Computed properties of BaRaN4 (P-1)

This crystal was built from RaN2 (C2/c; itself a constructed crystal) by making a 2 + 2 superlattice of Ra and Ba (001) planes.

Method
VASP relaxed the cell in r2SCAN, with PBE PAW potentials (N, Ba_sv_GW, Ra_sv), a 520 eV cutoff, Gaussian smearing of 0.1 eV. A copy was also relaxed with PBEsol (VASP) and the machine-learned potential PET-MAD-S 1.6.

Computing times, on virtual CPUs of a shared Intel Xeon server
Method | k-points | One run
r2SCAN (VASP) | 8×8×8 | 7.8 min on 16 CPUs
PBEsol (VASP) | 8×8×8 | 3.9 min on 16 CPUs
PET-MAD-S 1.6 | n/a | under 1 s on 1 CPU
One run is the wall time to compute the 12-atom cell from scratch, at fixed geometry with those k-points, plus any analysis of its bands, orbitals and charges, which differs between methods.

The density of states is a broadened average over interpolated bands, and can be 20% or more from the value at the Fermi level itself.

Properties
Property | r2SCAN | PBEsol | PET-MAD-S 1.6
Formation energy (eV/atom) | −0.627 | −0.625 | −0.599
Volume per atom (Å³) | 19.27 | 18.53 | 19.47
Bulk modulus (GPa) | n/a | n/a | 45
Density of states within 0.4 eV of E_F (states/eV per atom) | 0.54 | 0.51 | n/a

It has no band gap in r2SCAN, and the states at the Fermi level are mainly N p.

Stability
At 0 K, PET-MAD-S 1.6 finds no imaginary vibration in a supercell of 48 atoms.

Structure
data_BaRaN4
_symmetry_space_group_name_H-M 'P-1'
_symmetry_Int_Tables_number 2
_cell_length_a 4.248
_cell_length_b 4.248
_cell_length_c 14.47
_cell_angle_alpha 93.69
_cell_angle_beta 95.68
_cell_angle_gamma 116.31
loop_
_atom_site_label
_atom_site_fract_x
_atom_site_fract_y
_atom_site_fract_z
N1 0.1529 0.8313 0.2805
N2 0.1467 0.3252 0.7639
N3 0.4432 0.3725 0.522
N4 0.4444 0.8721 0.0223
Ba1 0.7954 0.1708 0.3788
Ra1 0.203 0.3282 0.1288